Relaxed structures from a DFT study of AlI3 (P21/c)

They can include metastable forms and reference structures, such as a clean host or a free molecule. Learned potentials proposed many of the starting structures, and made any amorphous part.

A crystal (AlI3), relaxed in rev-vdW-DF2:
{"group": "P2_1/c", "cell": {"a": 9.657, "b": 6.089, "c": 11.963, "beta": 107.89}, "sites": [["Al", "4e", 0.1951, 0.5018, 0.5483], ["I", "4e", 0.0008, 0.2299, 0.8819], ["I", "4e", 0.3282, 0.7472, 0.9519], ["I", "4e", 0.3308, 0.2474, 0.2107]]}
